Relaxed structures: Pnma PdSi(101) on C2/m Ni3Sn4(100)

5 cells of PdSi(101) on 7 of Ni3Sn4(100), with [1-2-1] along [012]; the film is strained by +4.3% and −0.5% in the plane and −1.3% along its normal. The learned potential PET-MAD placed the film on the substrate, for up to three pairs of terminations. DFT then relaxed up to 6 Å on each side of the interface, with the rest of the substrate held and the rest of the film rigid, and the same atoms of each slab alone.

The interface (42 Ni, 60 Pd, 60 Si and 56 Sn atoms), relaxed in r2SCAN+rVV10:
218
Lattice="4.0406 10.401 0 -12.1219 5.2005 0 0 0 35.84" pbc="T T F"
Sn -10.104 5.794 6.665
Sn -6.063 5.794 6.665
Sn -2.023 5.794 6.665
Sn 2.018 5.794 6.665
Sn -6.063 10.994 6.665
Sn -2.023 10.994 6.665
Sn 2.018 10.994 6.665
Sn -8.085 3.583 7.6
Sn -4.044 3.583 7.6
Sn -0.004 3.583 7.6
Sn -8.085 8.783 7.6
Sn -4.044 8.783 7.6
Sn -0.004 8.783 7.6
Sn -8.085 13.984 7.6
Ni -0.004 1.033 8.383
Ni -8.085 6.234 8.383
Ni -4.044 6.234 8.383
Ni -0.004 6.234 8.383
Ni -8.085 11.434 8.383
Ni -4.044 11.434 8.383
Ni -0.004 11.434 8.383
Ni -10.102 4.712 9.116
Ni -6.061 4.712 9.116
Ni -2.021 4.712 9.116
Ni -10.102 9.912 9.116
Ni -6.061 9.912 9.116
Ni -2.021 9.912 9.116
Ni 2.02 9.912 9.116
Sn -2.023 2.146 9.563
Sn -10.104 7.347 9.563
Sn -6.064 7.347 9.563
Sn -2.023 7.347 9.563
Sn 2.018 7.347 9.563
Sn -6.064 12.547 9.563
Sn -2.023 12.547 9.563
Sn -8.082 4.986 10.732
Sn -4.041 4.986 10.732
Sn -0.001 4.986 10.732
Sn -8.082 10.187 10.732
Sn -4.041 10.187 10.732
Sn -0.001 10.187 10.732
Sn -8.082 15.387 10.732
Ni -6.062 3.622 11.609
Ni -2.021 3.622 11.609
Ni -10.102 8.822 11.609
Ni -6.062 8.822 11.609
Ni -2.021 8.822 11.609
Ni 2.019 8.822 11.609
Ni -6.062 14.023 11.609
Sn -4.04 2.216 12.416
Sn -8.12 12.604 12.445
Sn -0.008 2.204 12.47
Sn -4.055 7.445 12.487
Sn -8.091 7.455 12.475
Sn -0.029 7.454 12.522
Sn -4.051 12.634 12.458
Sn -10.102 5.142 13.611
Sn -6.133 5.145 13.599
Sn 1.974 5.123 13.612
Sn -2.021 5.153 13.552
Sn -2.013 10.339 13.631
Sn 1.971 10.302 13.614
Sn -6.09 10.354 13.585
Ni -2.004 2.533 14.148
Ni -6.051 2.601 14.082
Ni -6.075 13.004 14.12
Ni 1.929 7.749 14.241
Ni -10.124 7.775 14.183
Ni -6.073 7.84 14.238
Ni -2.045 7.832 14.252
Ni -4.108 6.231 14.795
Ni -8.141 11.433 14.827
Ni 0.003 11.467 14.83
Ni -4.045 11.551 14.82
Ni -0.009 1.021 14.931
Ni -0.069 6.243 14.899
Ni -8.139 6.291 14.87
Sn -3.944 3.648 15.425
Sn -8.109 13.973 15.404
Sn -0.049 3.659 15.502
Sn -8.147 8.915 15.614
Sn -4.062 9.018 15.587
Sn -8.015 3.772 15.746
Sn 0.005 8.972 15.863
Sn -6.067 11.829 16.443
Sn -1.882 12 16.446
Sn -2.08 1.275 16.494
Sn -2.227 6.538 16.471
Sn -10.177 6.553 16.535
Sn -6.164 6.596 16.469
Sn 1.89 6.468 16.632
Ni -4.285 5.139 17.291
Ni -0.26 5.231 17.428
Ni 3.841 10.087 17.388
Ni -8.044 10.71 17.37
Ni -3.88 10.907 17.367
Ni 1.051 10.081 18.377
Pd -6.897 3.3 18.551
Pd -2.426 3.861 18.712
Pd 0.433 7.562 18.691
Pd -7.168 13.22 18.676
Ni -6.207 5.913 18.81
Pd -8.759 6.642 18.78
Pd -3.847 7.195 18.778
Pd -10.056 9.694 18.784
Pd -1.441 10.912 18.815
Si -0.066 3.51 18.885
Pd -5.808 10.138 18.869
Si -4.864 12.488 18.924
Pd -1.025 1.389 18.989
Si -10.825 5.358 18.984
Si -1.614 6.225 19.039
Si -3.407 9.488 18.997
Si 2.68 8.796 19.061
Si -4.706 4.438 19.378
Si -6.582 7.956 19.422
Si -3.376 1.678 19.459
Si -8.07 10.955 19.583
Si -7.575 5.08 20.306
Si -0.149 9.385 20.261
Si 1.529 6.256 20.369
Si -8.973 8.345 20.398
Si -1.719 12.625 20.41
Si -6.412 13.878 20.915
Si -1.549 4.575 21.012
Si -3.213 7.663 21.01
Si -4.793 10.774 21.01
Si 0.038 1.454 21.085
Pd 0.807 3.868 21.249
Pd -9.788 5.883 21.243
Pd -0.845 7.066 21.228
Pd -2.455 10.044 21.246
Pd 1.95 10.51 21.229
Pd -8.588 12.812 21.176
Pd -4.061 13.204 21.21
Pd -3.688 3.381 21.339
Pd -5.293 6.396 21.271
Pd -6.921 9.571 21.334
Pd -1.328 2.644 22.782
Pd -7.422 5.212 22.766
Pd -2.925 5.772 22.765
Pd 1.499 6.313 22.782
Pd -9.003 8.339 22.8
Pd -4.552 8.878 22.77
Pd -0.12 9.432 22.765
Pd -6.184 12.025 22.758
Pd -1.73 12.505 22.809
Pd -7.787 15.115 22.761
Si -5.078 4.563 23.016
Si -6.65 7.607 22.986
Si 2.2 8.711 22.994
Si -8.302 10.799 22.997
Si 0.622 11.788 22.971
Si 0.743 3.843 23.622
Si -9.763 5.923 23.622
Si -0.874 6.964 23.622
Si -2.49 10.084 23.622
Si -4.106 13.204 23.622
Si -0.139 1.295 24.455
Si -1.756 4.416 24.455
Si -3.372 7.536 24.455
Si -4.988 10.656 24.455
Si -6.604 13.777 24.455
Si -4.836 2.684 25.067
Si -6.452 5.805 25.067
Si 2.437 6.845 25.067
Si -8.068 8.925 25.067
Si 0.821 9.965 25.067
Pd -2.499 1.984 25.285
Pd -8.578 4.579 25.291
Pd -4.115 5.105 25.285
Pd 0.312 5.62 25.291
Pd -10.194 7.7 25.291
Pd -5.732 8.225 25.285
Pd -1.304 8.74 25.291
Pd 3.158 9.265 25.285
Pd -7.348 11.345 25.285
Pd -2.921 11.86 25.291
Pd -0.15 1.304 26.812
Pd -6.212 3.862 26.775
Pd -1.766 4.424 26.812
Pd -7.828 6.982 26.775
Pd -3.382 7.545 26.812
Pd 1.061 8.022 26.775
Pd -9.444 10.102 26.775
Pd -4.998 10.665 26.812
Pd -0.555 11.142 26.775
Pd -6.614 13.785 26.812
Si 0.527 3.671 27.096
Si -9.978 5.752 27.096
Si -1.089 6.792 27.096
Si -2.705 9.912 27.096
Si -4.322 13.032 27.096
Si -2.586 1.925 27.721
Si -4.203 5.045 27.721
Si -5.819 8.166 27.721
Si 3.07 9.206 27.721
Si -7.435 11.286 27.721
Si -5.073 2.458 28.616
Si -6.69 5.579 28.616
Si 2.2 6.619 28.616
Si -8.306 8.699 28.616
Si 0.583 9.739 28.616
Si 0.716 1.839 29.162
Pd -3.002 3.69 29.21
Pd 1.428 4.202 29.207
Si -0.9 4.96 29.162
Pd -9.078 6.282 29.207
Pd -4.619 6.811 29.21
Pd -0.189 7.322 29.207
Si -2.517 8.08 29.162
Pd -6.235 9.931 29.21
Pd -1.805 10.442 29.207
Pd 2.654 10.971 29.21
Si -4.133 11.2 29.162
Pd -7.851 13.051 29.21
Pd -3.421 13.563 29.207
Si -5.749 14.32 29.162

The strained slab of Pnma PdSi(101) alone (60 Pd and 60 Si atoms), relaxed in r2SCAN+rVV10:
120
Lattice="4.0406 10.401 0 -12.1219 5.2005 0 0 0 24" pbc="T T F"
Pd -0.809 0.986 6.805
Pd -6.897 3.53 6.832
Pd -2.418 4.085 6.806
Pd -8.513 6.654 6.833
Pd -4.042 7.221 6.807
Pd 0.379 7.695 6.832
Pd -10.123 9.778 6.833
Pd -5.646 10.305 6.808
Pd -1.233 10.817 6.832
Pd -7.272 13.45 6.806
Si -0.105 3.326 6.865
Si -10.621 5.402 6.871
Si -1.73 6.441 6.866
Si -3.333 9.561 6.863
Si -4.961 12.668 6.871
Si -3.194 1.654 7.366
Si -4.811 4.771 7.366
Si -6.431 7.892 7.362
Si 2.463 8.935 7.369
Si -8.038 11.014 7.367
Si -7.292 5.303 8.297
Si 1.598 6.349 8.3
Si -8.91 8.426 8.3
Si -0.016 9.466 8.299
Si -1.636 12.587 8.3
Si 0.089 1.465 8.937
Si -1.529 4.584 8.937
Si -3.144 7.703 8.937
Si -4.761 10.823 8.937
Si -6.378 13.944 8.936
Pd -3.663 3.359 9.249
Pd 0.767 3.828 9.223
Pd -9.737 5.905 9.224
Pd -5.28 6.48 9.246
Pd -0.849 6.942 9.223
Pd -6.896 9.601 9.249
Pd -2.464 10.066 9.223
Pd 1.995 10.642 9.248
Pd -8.51 12.72 9.25
Pd -4.083 13.184 9.223
Pd -7.386 5.239 10.749
Pd -9.003 8.362 10.75
Pd -0.112 9.4 10.749
Pd -1.309 2.643 10.754
Pd -2.927 5.763 10.754
Pd 1.503 6.282 10.75
Pd -4.542 8.883 10.754
Pd -6.159 12.003 10.755
Pd -1.73 12.523 10.75
Pd -7.775 15.124 10.754
Si -5.048 4.543 10.96
Si -6.665 7.662 10.96
Si 2.225 8.703 10.96
Si -8.281 10.783 10.96
Si 0.608 11.823 10.96
Si 0.754 3.841 11.587
Si -9.752 5.921 11.587
Si -0.862 6.961 11.587
Si -2.479 10.081 11.587
Si -4.095 13.201 11.587
Si -0.128 1.293 12.42
Si -1.744 4.413 12.42
Si -3.361 7.533 12.42
Si -4.977 10.653 12.42
Si -6.593 13.774 12.42
Si -4.825 2.682 13.032
Si -6.441 5.802 13.032
Si 2.448 6.842 13.032
Si -8.057 8.922 13.032
Si 0.832 9.963 13.032
Pd -2.488 1.982 13.25
Pd -8.566 4.577 13.255
Pd -4.104 5.102 13.25
Pd 0.323 5.617 13.255
Pd -10.182 7.697 13.255
Pd -5.72 8.222 13.25
Pd -1.293 8.737 13.255
Pd 3.169 9.263 13.25
Pd -7.336 11.343 13.25
Pd -2.909 11.857 13.255
Pd -6.2 3.859 14.739
Pd -7.817 6.979 14.739
Pd 1.073 8.019 14.739
Pd -9.433 10.1 14.739
Pd -0.543 11.14 14.739
Pd -0.138 1.301 14.776
Pd -1.754 4.422 14.776
Pd -3.371 7.542 14.776
Pd -4.987 10.662 14.776
Pd -6.603 13.783 14.776
Si 0.538 3.669 15.061
Si -9.967 5.749 15.061
Si -1.078 6.789 15.061
Si -2.694 9.909 15.061
Si -4.31 13.03 15.061
Si -2.575 1.922 15.685
Si -4.191 5.043 15.685
Si -5.808 8.163 15.685
Si 3.082 9.203 15.685
Si -7.424 11.283 15.685
Si -5.062 2.456 16.58
Si -6.678 5.576 16.58
Si 2.211 6.616 16.58
Si -8.295 8.696 16.58
Si 0.595 9.736 16.58
Si -0.889 4.957 17.126
Si -11.395 7.037 17.126
Si -2.505 8.077 17.126
Si -4.122 11.197 17.126
Si -5.738 14.318 17.126
Pd -2.991 3.688 17.175
Pd 1.439 4.199 17.172
Pd -9.067 6.279 17.172
Pd -4.607 6.808 17.175
Pd -0.177 7.319 17.172
Pd -6.224 9.928 17.175
Pd -1.794 10.44 17.172
Pd 2.666 10.968 17.175
Pd -7.84 13.048 17.175
Pd -3.41 13.56 17.172

The interface (42 Ni, 60 Pd, 60 Si and 56 Sn atoms), relaxed in r2SCAN+rVV10:
218
Lattice="4.0406 10.401 0 -12.1219 5.2005 0 0 0 35.84" pbc="T T F"
Sn -6.062 3.26 6.549
Sn -2.022 3.26 6.549
Sn -10.103 8.461 6.549
Sn -6.062 8.461 6.549
Sn -2.022 8.461 6.549
Sn 2.019 8.461 6.549
Sn -6.062 13.661 6.549
Ni -4.043 2.052 7.466
Ni -0.002 2.052 7.466
Ni -8.083 7.253 7.466
Ni -4.043 7.253 7.466
Ni -0.002 7.253 7.466
Ni -8.083 12.453 7.466
Ni -4.043 12.453 7.466
Sn -10.102 5.788 8.13
Sn -6.061 5.788 8.13
Sn -2.02 5.788 8.13
Sn 2.02 5.788 8.13
Sn -6.061 10.989 8.13
Sn -2.02 10.989 8.13
Sn 2.02 10.989 8.13
Sn -8.082 3.597 9.346
Sn -4.042 3.597 9.346
Sn -0.001 3.597 9.346
Sn -8.082 8.798 9.346
Sn -4.042 8.798 9.346
Sn -0.001 8.798 9.346
Sn -8.082 13.998 9.346
Ni -0.002 0.982 9.89
Ni -8.083 6.183 9.89
Ni -4.042 6.183 9.89
Ni -0.002 6.183 9.89
Ni -8.083 11.383 9.89
Ni -4.042 11.383 9.89
Ni -0.002 11.383 9.89
Ni -10.102 4.711 10.659
Ni -6.062 4.711 10.659
Ni -2.021 4.711 10.659
Ni -10.102 9.911 10.659
Ni -6.062 9.911 10.659
Ni -2.021 9.911 10.659
Ni 2.02 9.911 10.659
Sn -2.023 2.104 11.174
Sn -10.105 7.305 11.174
Sn -6.064 7.305 11.174
Sn -2.023 7.305 11.174
Sn 2.017 7.305 11.174
Sn -6.064 12.505 11.174
Sn -2.023 12.505 11.174
Sn -8.091 5.003 12.342
Sn -4.029 5.014 12.336
Sn -8.096 10.219 12.324
Sn -4.033 10.234 12.33
Sn 0.01 10.229 12.325
Sn -8.071 15.427 12.349
Sn -0.001 5.041 12.363
Ni -6.062 8.821 13.12
Ni -6.059 3.642 13.184
Ni 2.032 8.787 13.16
Ni -10.117 8.851 13.189
Ni -2 8.867 13.185
Ni -6.09 14.024 13.247
Ni -1.998 3.679 13.25
Sn -0.021 2.242 14.019
Sn -3.996 2.263 13.995
Sn -8.095 7.407 13.958
Sn -3.98 7.425 13.964
Sn -0.012 7.439 14.028
Sn -8.134 12.583 14.061
Sn -4.076 12.657 14.052
Sn -6.125 10.313 15.106
Sn 1.983 10.262 15.123
Sn -2.019 10.414 15.218
Sn -10.083 5.142 15.344
Sn -5.954 5.148 15.251
Sn 1.964 5.107 15.341
Sn -1.96 5.23 15.491
Ni -6.037 7.732 15.504
Ni -10.076 7.69 15.566
Ni -2.008 12.961 15.591
Ni -1.99 7.789 15.652
Ni -1.966 2.704 15.773
Ni 1.872 7.615 15.764
Ni -6.14 12.943 15.78
Ni 0.125 11.444 16.305
Ni -0.137 0.99 16.358
Ni -7.949 6.174 16.443
Ni -4.166 11.435 16.387
Ni -8.029 11.301 16.544
Sn -4.062 8.825 16.777
Sn -8.266 13.938 16.934
Ni -0.116 6.345 17.035
Sn -8.034 8.68 16.957
Sn -4.055 3.46 17.085
Sn -7.999 3.615 17.065
Sn -0.145 8.952 17.068
Sn 0.293 3.455 17.169
Ni -5.23 6.472 17.547
Si -1.987 1.41 17.712
Si -6.125 11.684 17.761
Pd -1.602 4.667 18.744
Pd -2.767 7.464 18.763
Pd 1.654 7.889 18.797
Pd -9.1 10.134 18.898
Pd -4.423 10.448 18.93
Pd -0.018 11.021 18.893
Pd -6.156 13.907 18.875
Pd 0.259 1.213 18.964
Pd -5.957 3.879 18.952
Pd -7.46 6.959 18.974
Si -3.922 5.301 19.069
Si -5.255 8.07 19.172
Si -0.459 6.7 19.372
Si -8.469 14.524 19.425
Si -9.483 5.795 19.593
Si -2.098 9.871 19.571
Si -3.928 12.923 19.606
Si 1.022 3.685 19.72
Si -1.241 12.466 20.421
Si 1.966 6.233 20.524
Si -8.573 8.435 20.472
Si 0.437 9.33 20.467
Si -7.034 5.225 20.565
Si -2.284 3.812 20.93
Si -7.069 13.083 21.031
Si -3.822 6.926 21.106
Si -5.51 10.054 21.053
Si -0.703 0.737 21.153
Pd -0.178 5.075 21.317
Pd -1.636 8.071 21.265
Pd -2.985 1.479 21.362
Pd -9.047 3.976 21.417
Pd -4.603 4.527 21.361
Pd -10.66 7.132 21.384
Pd -6.206 7.642 21.392
Pd 2.625 8.559 21.408
Pd -7.799 10.75 21.384
Pd -3.346 11.249 21.364
Pd -0.904 2.649 22.875
Pd -6.943 5.198 22.944
Pd -2.497 5.717 22.88
Pd 1.944 6.207 22.939
Pd -8.578 8.328 22.905
Pd -4.1 8.84 22.87
Pd 0.317 9.356 22.897
Pd -5.731 11.961 22.891
Pd -1.302 12.489 22.89
Pd -7.378 15.089 22.887
Si 1.208 3.847 23.127
Si -9.29 5.909 23.125
Si -0.382 6.948 23.143
Si -1.995 10.068 23.09
Si -3.62 13.177 23.124
Si -2.956 1.403 23.743
Si -4.572 4.524 23.743
Si -6.189 7.644 23.743
Si 2.701 8.684 23.743
Si -7.805 10.764 23.743
Si -0.458 0.831 24.576
Si -2.074 3.951 24.576
Si -3.69 7.072 24.576
Si -5.306 10.192 24.576
Si -6.923 13.312 24.576
Si -7.883 4.643 25.188
Si 1.006 5.683 25.188
Si -9.499 7.763 25.188
Si -0.61 8.803 25.188
Si -2.226 11.923 25.188
Pd -4.142 2.748 25.411
Pd 0.286 3.262 25.406
Pd -10.22 5.342 25.406
Pd -5.758 5.868 25.411
Pd -1.331 6.383 25.406
Pd -7.374 8.988 25.411
Pd -2.947 9.503 25.406
Pd 1.515 10.028 25.411
Pd -8.99 12.108 25.411
Pd -4.563 12.623 25.406
Pd -0.448 0.822 26.932
Pd -6.507 3.465 26.895
Pd -2.064 3.943 26.932
Pd -8.124 6.586 26.895
Pd -3.68 7.063 26.932
Pd 0.766 7.626 26.895
Pd -9.74 9.706 26.895
Pd -5.297 10.183 26.932
Pd -0.851 10.746 26.895
Pd -6.913 13.304 26.932
Si -2.741 1.575 27.217
Si -4.357 4.696 27.217
Si -5.973 7.816 27.217
Si 2.916 8.856 27.217
Si -7.59 10.936 27.217
Si 0.373 3.322 27.841
Si -10.133 5.402 27.841
Si -1.243 6.442 27.841
Si -2.86 9.562 27.841
Si -4.476 12.683 27.841
Si -7.646 4.869 28.736
Si 1.244 5.909 28.736
Si -9.262 7.989 28.736
Si -0.373 9.029 28.736
Si -1.989 12.149 28.736
Si -2.929 3.408 29.282
Pd -5.257 4.165 29.328
Pd -0.827 4.677 29.331
Si -4.546 6.528 29.282
Pd -11.333 6.757 29.331
Pd -6.874 7.286 29.328
Pd -2.443 7.797 29.331
Pd 2.016 8.326 29.328
Si -6.162 9.648 29.282
Pd -8.49 10.406 29.328
Si 2.727 10.688 29.282
Pd -4.06 10.918 29.331
Pd 0.399 11.446 29.328
Si -7.778 12.768 29.282
Pd -5.676 14.038 29.331

The interface (42 Ni, 60 Pd, 60 Si and 56 Sn atoms), relaxed in r2SCAN+rVV10:
218
Lattice="4.0406 10.401 0 -12.1219 5.2005 0 0 0 35.84" pbc="T T F"
Sn -8.084 3.752 6.625
Sn -4.043 3.752 6.625
Sn -0.003 3.753 6.625
Sn -8.084 8.953 6.625
Sn -4.043 8.953 6.625
Sn -0.003 8.953 6.625
Sn -8.084 14.153 6.625
Ni 0 1.063 7.409
Ni -8.081 6.263 7.409
Ni -4.041 6.263 7.409
Ni 0 6.263 7.409
Ni -8.081 11.464 7.409
Ni -4.041 11.464 7.409
Ni 0 11.464 7.409
Ni -10.104 4.776 8.081
Ni -6.063 4.776 8.081
Ni -2.022 4.776 8.081
Ni -10.104 9.976 8.081
Ni -6.063 9.976 8.081
Ni -2.022 9.976 8.081
Ni 2.018 9.976 8.081
Sn -2.022 2.205 8.377
Sn -10.104 7.406 8.377
Sn -6.063 7.406 8.377
Sn -2.022 7.406 8.377
Sn 2.018 7.406 8.377
Sn -6.063 12.607 8.377
Sn -2.022 12.607 8.377
Sn -8.082 4.99 9.695
Sn -4.041 4.99 9.695
Sn 0 4.99 9.695
Sn -8.082 10.19 9.695
Sn -4.041 10.19 9.695
Sn -0.001 10.19 9.695
Sn -8.082 15.391 9.695
Ni -6.061 3.611 10.529
Ni -2.02 3.611 10.529
Ni -10.101 8.811 10.529
Ni -6.061 8.811 10.529
Ni -2.02 8.811 10.529
Ni 2.02 8.811 10.529
Ni -6.061 14.012 10.529
Sn -4.041 2.22 11.336
Sn 0 2.22 11.336
Sn -8.081 7.42 11.336
Sn -4.041 7.42 11.336
Sn 0 7.42 11.336
Sn -8.081 12.621 11.336
Sn -4.041 12.621 11.336
Sn -10.136 5.137 12.547
Sn -1.992 5.136 12.522
Sn -6.077 5.174 12.488
Sn 2 5.154 12.525
Sn -2.045 10.334 12.546
Sn 2.008 10.334 12.522
Sn -6.046 10.374 12.535
Ni -2.007 2.5 13.017
Ni -10.105 7.721 13.006
Ni -2.029 7.717 13.004
Ni 2.01 7.738 13.032
Ni -6.058 7.768 13.011
Ni -6.034 12.937 13.014
Ni -2.029 12.904 12.993
Ni -4.042 6.283 13.846
Ni -0.037 1.049 13.942
Ni 0.008 6.234 13.894
Ni -8.091 6.281 13.853
Ni -0.026 11.436 13.885
Ni -8.094 11.516 13.886
Ni -4.036 11.463 13.973
Sn -4.063 3.63 14.225
Sn -8.037 3.671 14.306
Sn -0.034 8.837 14.322
Sn -8.086 8.891 14.29
Sn 0.015 3.624 14.393
Sn -4.049 8.885 14.403
Sn -8.098 14.079 14.377
Sn -6.045 6.532 15.445
Sn -2.083 1.095 15.543
Sn -1.99 6.502 15.466
Sn 1.964 6.502 15.544
Sn -10.105 6.553 15.521
Sn -6.063 11.79 15.541
Sn -2.041 11.724 15.585
Ni -4.04 5.153 16.203
Ni -8.007 5.214 16.308
Ni -8.06 10.419 16.284
Ni -0.119 10.229 16.425
Ni -0.052 5.002 16.524
Ni -0.003 0.003 16.602
Ni -4.164 10.361 16.629
Sn -2.19 3.602 16.784
Sn -5.926 14.264 16.946
Sn -5.886 3.777 17.123
Sn -6.327 8.836 17.102
Sn 1.932 8.838 17.149
Sn -2.16 8.877 17.051
Sn -9.959 8.956 17.053
Pd -1.875 11.512 18.638
Pd -1.527 1.741 18.732
Si -11.379 6.143 18.696
Pd -6.424 11.071 18.722
Pd -7.762 4.27 18.875
Si -0.798 4.343 18.86
Pd -3.376 4.926 18.854
Pd 1.303 5.51 18.853
Pd -9.194 7.159 18.862
Pd -0.204 8.431 18.885
Si -4.091 10.164 18.911
Pd -8.035 14.118 18.878
Pd -4.663 7.639 18.951
Si -2.323 7.09 19.108
Si -5.763 13.302 19.324
Si -3.904 2.363 19.365
Si -8.683 11.692 19.469
Si -5.627 5.393 19.631
Si -7.152 8.405 19.616
Si 1.82 9.636 19.755
Si -6.463 2.789 20.349
Si -9.676 9.088 20.313
Si -0.785 10.206 20.378
Si -8.042 5.951 20.517
Si 0.904 7.103 20.51
Si -0.621 2.193 20.927
Si -2.229 5.257 21.045
Si -5.485 11.427 21.001
Si -3.829 8.402 21.057
Si -7.079 14.678 21.081
Pd -3.134 10.796 21.215
Pd 1.269 11.474 21.248
Pd -4.358 3.95 21.273
Pd 0.092 4.513 21.262
Pd -10.47 6.644 21.278
Pd -1.491 7.697 21.319
Pd -7.592 10.235 21.268
Pd -5.984 7.166 21.41
Pd 2.968 8.189 21.383
Pd -4.711 13.902 21.351
Pd -0.4 0.252 22.816
Pd -6.427 2.792 22.824
Pd -1.981 3.356 22.809
Pd -3.605 6.443 22.824
Pd -9.683 9.065 22.811
Pd -5.215 9.587 22.819
Pd -0.799 10.151 22.813
Pd -6.827 12.676 22.822
Pd -8.078 5.94 22.882
Pd 0.834 6.985 22.876
Si -4.104 2.124 23.086
Si -5.713 5.197 23.064
Si -7.362 8.368 23.092
Si 1.533 9.44 23.052
Si -8.947 11.451 23.058
Si 0.074 4.546 23.679
Si -10.431 6.626 23.679
Si -1.542 7.666 23.679
Si -3.158 10.786 23.679
Si -4.775 13.907 23.679
Si -0.808 1.998 24.512
Si -2.424 5.118 24.512
Si -4.04 8.238 24.512
Si -5.657 11.359 24.512
Si -7.273 14.479 24.512
Si -5.505 3.387 25.124
Si -7.121 6.507 25.124
Si 1.769 7.547 25.124
Si -8.737 9.627 25.124
Si 0.152 10.668 25.124
Pd -3.167 2.687 25.343
Pd -9.246 5.282 25.348
Pd -4.784 5.807 25.343
Pd -0.357 6.322 25.348
Pd -10.862 8.402 25.348
Pd -6.4 8.927 25.343
Pd -1.973 9.442 25.348
Pd 2.489 9.968 25.343
Pd -8.016 12.048 25.343
Pd -3.589 12.562 25.348
Pd -6.88 4.564 26.832
Pd 2.009 5.604 26.832
Pd -8.496 7.684 26.832
Pd 0.393 8.724 26.832
Pd -1.223 11.845 26.832
Pd -0.818 2.006 26.869
Pd -2.434 5.127 26.869
Pd -4.05 8.247 26.869
Pd -5.667 11.367 26.869
Pd -7.283 14.488 26.869
Si -0.141 4.374 27.153
Si -10.647 6.454 27.153
Si -1.757 7.494 27.153
Si -3.374 10.614 27.153
Si -4.99 13.735 27.153
Si -3.255 2.627 27.777
Si -4.871 5.748 27.777
Si -6.487 8.868 27.777
Si 2.402 9.908 27.777
Si -8.104 11.988 27.777
Si -5.742 3.161 28.672
Si -7.358 6.281 28.672
Si 1.531 7.321 28.672
Si -8.974 9.401 28.672
Si -0.085 10.441 28.672
Si 0.047 2.542 29.219
Si -10.458 4.622 29.219
Si -1.569 5.662 29.219
Si -3.185 8.782 29.219
Si -4.801 11.902 29.219
Pd -2.055 1.272 29.267
Pd -8.13 3.864 29.264
Pd -3.671 4.393 29.267
Pd 0.759 4.904 29.264
Pd -9.746 6.984 29.264
Pd -5.287 7.513 29.267
Pd -0.857 8.024 29.264
Pd -6.904 10.633 29.267
Pd -2.473 11.145 29.264
Pd -8.52 13.753 29.267
